Relaxed structures: Ia-3 Lu2O3(100) on Fd-3m Lu2Ti2O7(100)

1 cell of Lu2O3(100) on 2 of Lu2Ti2O7(100), with [010] along [001]; the film is strained by −2.9% and −2.9% in the plane and +3.1% along its normal. The learned potential PET-MAD placed the film on the substrate, for up to three pairs of terminations. DFT then relaxed up to 6 Å on each side of the interface, with the rest of the substrate held and the rest of the film rigid, and the same atoms of each slab alone.

The interface (96 Lu, 208 O and 32 Ti atoms), relaxed in r2SCAN+rVV10:
336
Lattice="7.0265 7.0265 0 -7.0265 7.0265 0 0 0 60.48" pbc="T T F"
O -2.269 5.097 7.274
O 4.758 5.097 7.274
O -2.276 8.955 7.271
O 4.75 8.955 7.271
Ti -2.33 3.513 8.158
Lu -1.822 7.032 8.209
Lu 5.204 7.032 8.209
Ti -2.33 10.54 8.158
O 3.217 3.514 9.355
O 3.217 10.54 9.355
O -1.39 2.237 9.551
O -1.39 4.782 9.554
O -3.365 7.028 9.565
O 3.661 7.028 9.565
O -1.39 9.263 9.551
O -1.39 11.808 9.554
O -0.033 7.024 9.899
O 6.994 7.024 9.899
Lu -3.449 5.252 10.694
Lu 3.577 5.252 10.694
Lu -3.448 8.806 10.694
Lu 3.578 8.806 10.694
Ti -0.202 1.707 10.778
Ti -0.204 5.31 10.78
Ti -0.202 8.734 10.778
Ti -0.204 12.336 10.78
O 0.046 3.511 11.582
O 0.046 10.538 11.582
O -5.487 5.573 11.755
O 1.54 5.573 11.755
O -5.485 8.482 11.755
O 1.541 8.482 11.755
O -3.477 3.514 12.042
O -1.502 5.577 12.002
O 5.524 5.577 12.002
O -1.502 8.476 12.001
O 5.525 8.476 12.001
O -3.477 10.54 12.042
O -3.496 7.026 12.539
O 3.53 7.026 12.539
Lu 1.743 3.51 13.145
Ti -5.233 7.024 13.103
Ti 1.794 7.024 13.103
Lu 1.743 10.537 13.145
Lu -1.775 3.514 13.252
Ti -1.75 7.026 13.335
Ti 5.277 7.026 13.335
Lu -1.775 10.54 13.252
O 0 0 14.043
O 0 7.027 14.043
O 0 3.513 14.452
O -4.98 5.559 14.452
O -2.046 5.559 14.452
O 2.046 5.559 14.452
O 4.98 5.559 14.452
O -4.981 8.494 14.452
O -2.046 8.494 14.452
O 2.046 8.494 14.452
O 4.981 8.494 14.452
O 0 10.54 14.452
O -3.513 3.513 14.861
O 3.513 3.513 14.861
Lu 0 1.757 15.694
Ti -3.513 5.27 15.694
Lu 0 5.27 15.694
Ti 3.513 5.27 15.694
Ti -3.513 8.783 15.694
Lu 0 8.783 15.694
Ti 3.513 8.783 15.694
Lu 0 12.296 15.694
O -3.513 7.027 16.527
O 3.513 7.026 16.527
O 0 0 16.936
O -2.046 2.046 16.936
O 2.046 2.046 16.936
O -4.981 4.981 16.936
O -2.046 4.981 16.936
O 2.046 4.981 16.936
O 4.981 4.981 16.936
O 0 7.027 16.936
O -2.046 9.072 16.936
O 2.046 9.073 16.936
O 0 3.513 17.346
O 0 10.54 17.346
Ti -1.757 3.513 18.178
Ti 1.757 3.513 18.178
Lu -5.27 7.027 18.178
Lu -1.757 7.027 18.178
Lu 1.757 7.027 18.178
Lu 5.27 7.027 18.178
Ti -1.757 10.54 18.178
Ti 1.757 10.54 18.178
O -3.513 3.513 19.012
O 3.513 3.513 19.012
O -1.467 2.046 19.421
O 1.467 2.046 19.421
O -1.467 4.981 19.421
O 1.467 4.981 19.421
O -3.513 7.027 19.421
O 3.513 7.026 19.421
O -1.467 9.072 19.421
O 1.467 9.072 19.421
O -1.467 12.007 19.421
O 1.467 12.007 19.421
O 0 0 19.83
O 0 7.027 19.83
Ti 0 1.757 20.663
Lu -3.513 5.27 20.663
Ti 0 5.27 20.663
Lu 3.513 5.27 20.663
Lu -3.513 8.783 20.663
Ti 0 8.783 20.663
Lu 3.513 8.783 20.663
Ti 0 12.296 20.663
O 0 3.513 21.496
O 0 10.54 21.496
O -1.467 1.467 21.905
O 1.467 1.467 21.905
O -3.513 3.513 21.905
O 3.513 3.513 21.905
O -5.559 5.559 21.905
O -1.467 5.559 21.905
O 1.467 5.559 21.905
O 5.559 5.559 21.905
O -1.467 8.494 21.905
O 1.467 8.494 21.905
O -3.513 7.027 22.314
O 3.513 7.026 22.314
Lu 1.715 10.55 23.044
Lu -1.73 3.519 23.148
Lu 1.736 3.51 23.11
Ti -5.292 7.029 23.055
Ti 1.745 7.003 23.052
Ti -1.758 7.095 23.201
Ti 5.289 7.052 23.181
Lu -1.785 10.525 23.195
O 0.002 7.046 23.81
O 0.006 14.008 23.819
O 0.029 3.53 24.287
O 1.988 8.533 24.302
O 0.026 10.585 24.252
O -5.074 5.533 24.443
O -5.077 8.522 24.394
O -1.951 5.543 24.536
O 1.94 5.554 24.489
O -3.46 3.517 24.649
O 5.049 5.528 24.588
O 5.11 8.51 24.595
O -1.945 8.563 24.567
O 3.493 3.507 24.654
Ti -3.612 5.265 25.492
Lu -0.028 5.382 25.508
Ti 3.361 8.758 25.45
Lu -0.034 12.383 25.516
Ti 3.401 5.278 25.603
Ti -3.736 8.823 25.587
Lu 0.127 8.863 25.557
Lu 0.136 1.833 25.713
O -3.473 7.05 26.196
O 3.457 7.07 26.346
O -6.783 7.014 26.732
O 0.325 7.112 26.655
O 2.18 9.255 26.729
O -0.115 3.696 26.889
O -4.919 9.096 26.944
O -0.051 10.627 26.921
O 2.889 4.59 27.119
O -4.321 4.756 27.067
Lu -4.965 6.86 27.886
Lu 1.899 7.234 27.986
Ti 1.407 10.598 28.074
Ti 1.271 3.858 28.169
O 1.103 5.496 28.787
O 1.282 12.067 29.071
O 1.716 9.092 29.171
O 0.886 2.817 29.544
O -4.422 7.435 29.708
Lu -0.895 2.698 30.964
Lu -5.014 5.801 31.045
Lu -4.457 9.023 31.244
Lu 2.354 9.059 31.291
O 2.76 11.12 31.933
O 2.353 7.119 31.977
O 4.438 8.976 32.027
O -2.482 9.064 31.999
O 0.468 1.836 32.095
O 4.871 5.506 32.107
O -0.943 4.268 32.196
O 0.42 12.654 32.258
O 2.438 3.712 32.481
O -4.431 7.255 32.499
O 0.779 9.2 32.58
Lu 4.116 7.029 33.248
Lu -2.622 10.842 33.239
Lu 0.67 3.603 33.546
Lu -2.697 3.837 33.46
Lu 0.939 7.309 33.518
Lu -2.599 7.658 33.543
Lu 0.975 11.048 33.544
Lu -6.346 7.304 33.57
O -2.837 5.729 34.495
O 5.792 7.469 34.539
O 0.895 5.408 34.589
O -0.806 10.722 34.576
O 4.024 5.356 34.827
O -0.805 7.553 34.807
O 2.504 7.652 34.818
O 2.655 10.508 34.825
O 1.094 1.965 34.887
O -1.166 3.581 34.946
O -3.071 9.15 34.866
O 0.976 12.769 35.021
Lu -1.059 12.582 35.746
Lu -0.973 5.574 35.752
Lu -0.761 1.827 36.113
Lu -4.261 5.33 36.106
Lu 2.361 5.786 36.089
Lu -1.211 9.301 36.089
Lu 2.548 9.074 36.44
Lu -4.493 9.08 36.459
O 2.72 4.046 37.267
O -4.678 7.08 37.266
O 0.533 8.887 37.267
O 4.536 9.266 37.268
O -2.41 5.499 37.366
O 0.451 5.629 37.365
O 6.129 6.986 37.362
O -1.061 11.167 37.362
O 0.673 2.222 37.674
O 2.711 7.223 37.674
O -2.631 8.907 37.673
O 2.359 10.93 37.674
Lu -2.735 3.807 38.735
Lu 1.021 4.041 38.738
Lu -2.979 7.088 38.737
Lu -6.248 7.32 38.737
Lu 0.777 7.32 38.735
Lu 4.535 7.554 38.735
Lu 0.534 10.6 38.735
Lu -2.736 10.834 38.737
O -0.802 3.714 39.798
O 4.184 5.735 39.798
O -1.155 7.417 39.799
O 0.882 12.419 39.799
O 2.615 3.474 40.111
O -4.572 7.654 40.111
O 1.104 9.009 40.105
O 3.966 9.144 40.106
O -2.98 5.372 40.205
O 1.022 5.752 40.205
O 6.234 7.56 40.206
O -1.164 10.595 40.207
Lu -0.978 5.564 41.031
Lu -0.98 12.59 41.038
Lu -1.208 2.283 41.373
Lu 2.763 5.332 41.378
Lu -4.721 5.795 41.378
Lu -0.751 8.845 41.374
Lu -4.492 9.077 41.721
Lu 2.534 9.077 41.714
O 0.533 1.861 42.546
O 2.348 7.08 42.545
O -2.491 9.266 42.547
O 2.72 11.072 42.546
O -1.06 4.141 42.641
O 4.617 5.499 42.645
O -0.898 6.986 42.641
O 0.451 12.656 42.645
O 2.359 3.903 42.954
O -4.316 7.223 42.953
O 4.395 8.907 42.953
O 0.673 9.248 42.953
Lu 0.534 3.574 44.014
Lu -2.736 3.808 44.016
Lu 4.048 7.088 44.017
Lu -6.249 7.32 44.015
Lu 0.778 7.32 44.016
Lu -2.491 7.554 44.015
Lu -2.735 10.834 44.015
Lu 1.021 11.068 44.017
O 0.882 5.393 45.078
O -2.842 5.736 45.078
O 5.871 7.417 45.078
O -0.802 10.741 45.078
O 1.104 1.983 45.385
O 2.455 7.654 45.391
O -3.061 9.144 45.385
O 2.615 10.5 45.39
O -1.164 3.568 45.486
O 4.047 5.372 45.484
O -0.793 7.56 45.486
O 1.022 12.779 45.484
Lu -0.968 5.559 46.333
Lu -0.987 12.581 46.345
Lu -0.802 1.832 46.671
Lu -4.271 5.33 46.663
Lu 2.312 5.782 46.687
Lu -1.184 9.304 46.687
Lu -4.503 9.096 47.004
Lu 2.58 9.082 47.035
O 2.732 4.045 47.87
O -2.415 5.489 47.888
O 6.095 6.993 47.931
O -4.688 7.098 47.909
O 0.558 8.852 47.853
O 4.548 9.329 47.875
O 0.452 5.649 47.957
O -1.055 11.153 48.001
O 0.657 2.22 48.213
O 2.788 7.165 48.24
O 2.282 10.969 48.195
O -2.644 8.921 48.276
Lu -2.922 6.978 49.196
Lu -6.397 7.309 49.239
Lu 0.845 4.003 49.335
Lu -2.752 10.787 49.345
Lu 0.922 7.347 49.362
Lu 0.595 10.57 49.381
Lu -2.898 3.793 49.537
Lu 4.473 7.707 49.508
O -1.141 7.386 50.287
O 0.756 12.472 50.293
O -0.936 3.885 50.362
O 3.536 9.144 50.505
O 2.54 3.388 50.69
O 4.155 5.773 50.721
O 0.955 8.986 50.737
O -3.166 5.605 50.754
O 1.038 5.733 50.849
O 6.263 7.594 50.791
O -1.303 10.622 51.051
Lu -0.84 12.704 51.514
Lu -1.212 5.649 51.578
Lu 2.599 5.03 51.83
Lu -0.672 8.696 51.868
O -0.755 7.035 53.066

The strained slab of Ia-3 Lu2O3(100) alone (64 Lu and 96 O atoms), relaxed in r2SCAN+rVV10:
160
Lattice="7.0265 7.0265 0 -7.0265 7.0265 0 0 0 38.4" pbc="T T F"
O -4.409 7.432 7.617
O -3.387 3.668 8.287
Lu -4.256 5.748 8.676
Lu -1.414 2.902 8.885
Lu -4.387 8.902 9.083
Lu 2.532 8.931 9.06
O 0.329 1.899 9.663
O 1.16 12.247 9.744
O 2.473 7.007 9.784
O -2.393 9.041 9.907
O -1.099 4.368 10.174
O 4.317 9 10.234
O 2.486 3.712 10.277
O -4.391 7.223 10.339
O 1.021 9.187 10.33
O -1.397 12.619 10.572
Lu -6.565 7.053 10.979
Lu -2.584 10.832 11.117
Lu 4.142 6.946 11.215
Lu 0.694 3.508 11.295
Lu 0.97 7.258 11.306
Lu 0.834 11.004 11.35
Lu -2.635 7.65 11.445
Lu -2.673 3.769 11.575
O 0.89 5.356 12.371
O -2.867 5.708 12.397
O 5.772 7.511 12.399
O -0.832 10.638 12.469
O 1.08 1.882 12.612
O -0.776 7.54 12.605
O 2.537 10.499 12.641
O 3.983 5.307 12.709
O 2.485 7.615 12.653
O -3.075 9.193 12.702
O 0.93 12.784 12.685
O -1.144 3.576 12.867
Lu -1.059 12.577 13.534
Lu -0.965 5.586 13.597
Lu -0.734 1.778 13.938
Lu -4.355 5.337 13.928
Lu 2.319 5.748 13.928
Lu -1.228 9.264 13.961
Lu -4.539 9.058 14.243
Lu 2.524 9.043 14.279
O 2.702 4.02 15.092
O -4.697 7.054 15.091
O 0.514 8.861 15.092
O 4.517 9.239 15.094
O -2.429 5.473 15.192
O 0.433 5.603 15.191
O 6.11 6.96 15.188
O -1.079 11.141 15.188
O 0.654 2.196 15.5
O 2.692 7.197 15.5
O -2.65 8.881 15.499
O 2.34 10.904 15.5
Lu -2.753 3.781 16.561
Lu 1.002 4.015 16.564
Lu -2.997 7.061 16.563
Lu -6.267 7.294 16.562
Lu 0.758 7.294 16.561
Lu 4.517 7.528 16.561
Lu 0.516 10.574 16.56
Lu -2.754 10.808 16.562
O -0.821 3.688 17.624
O 4.166 5.709 17.624
O -1.174 7.391 17.625
O 0.864 12.393 17.624
O 2.596 3.448 17.936
O -4.591 7.628 17.937
O 1.085 8.983 17.931
O 3.947 9.118 17.932
O -2.998 5.346 18.03
O 1.003 5.726 18.031
O 6.215 7.534 18.032
O -1.183 10.569 18.032
Lu -0.997 5.538 18.857
Lu -0.999 12.564 18.863
Lu -1.227 2.257 19.199
Lu 2.744 5.306 19.204
Lu -4.739 5.768 19.203
Lu -0.769 8.818 19.2
Lu -4.51 9.051 19.546
Lu 2.516 9.051 19.54
O 0.514 1.835 20.372
O 2.329 7.054 20.371
O -2.51 9.239 20.373
O 2.702 11.046 20.372
O -1.079 4.114 20.467
O 4.598 5.473 20.471
O -0.917 6.96 20.467
O 0.433 12.63 20.47
O 2.34 3.877 20.779
O -4.334 7.197 20.779
O 4.377 8.881 20.778
O 0.654 9.222 20.779
Lu 0.516 3.548 21.839
Lu -2.754 3.782 21.842
Lu 4.029 7.061 21.842
Lu -6.268 7.294 21.84
Lu 0.759 7.294 21.841
Lu -2.51 7.528 21.84
Lu -2.753 10.808 21.84
Lu 1.002 11.042 21.843
O 0.864 5.367 22.903
O -2.861 5.709 22.903
O 5.853 7.391 22.904
O -0.821 10.714 22.903
O 1.085 1.957 23.21
O 2.436 7.628 23.216
O -3.079 9.118 23.211
O 2.596 10.474 23.216
O -1.183 3.542 23.312
O 4.028 5.346 23.31
O -0.811 7.534 23.311
O 1.003 12.753 23.31
Lu -0.986 5.533 24.159
Lu -1.006 12.555 24.17
Lu -0.821 1.806 24.497
Lu -4.29 5.304 24.488
Lu 2.293 5.756 24.512
Lu -1.202 9.278 24.512
Lu -4.522 9.07 24.83
Lu 2.562 9.056 24.861
O 2.714 4.019 25.695
O -2.434 5.463 25.713
O -4.706 7.072 25.735
O 0.539 8.826 25.679
O 4.53 9.303 25.7
O 0.433 5.623 25.782
O 6.077 6.966 25.756
O -1.074 11.127 25.827
O 0.638 2.194 26.038
O 2.263 10.942 26.021
O 2.769 7.139 26.065
O -2.662 8.895 26.102
Lu -2.941 6.952 27.021
Lu -6.416 7.282 27.065
Lu 0.826 3.977 27.16
Lu 0.903 7.321 27.188
Lu 0.576 10.544 27.207
Lu -2.771 10.761 27.17
Lu 4.455 7.681 27.334
Lu -2.917 3.767 27.362
O -1.159 7.36 28.112
O 0.737 12.446 28.119
O -0.955 3.859 28.187
O 3.517 9.118 28.33
O 2.521 3.362 28.515
O 4.136 5.746 28.546
O -3.185 5.579 28.58
O 6.245 7.568 28.616
O 0.936 8.96 28.563
O 1.019 5.707 28.675
O -1.322 10.596 28.877
Lu -0.858 12.678 29.34
Lu -1.23 5.622 29.404
Lu 2.58 5.004 29.655
Lu -0.691 8.67 29.694
O -0.773 7.009 30.892
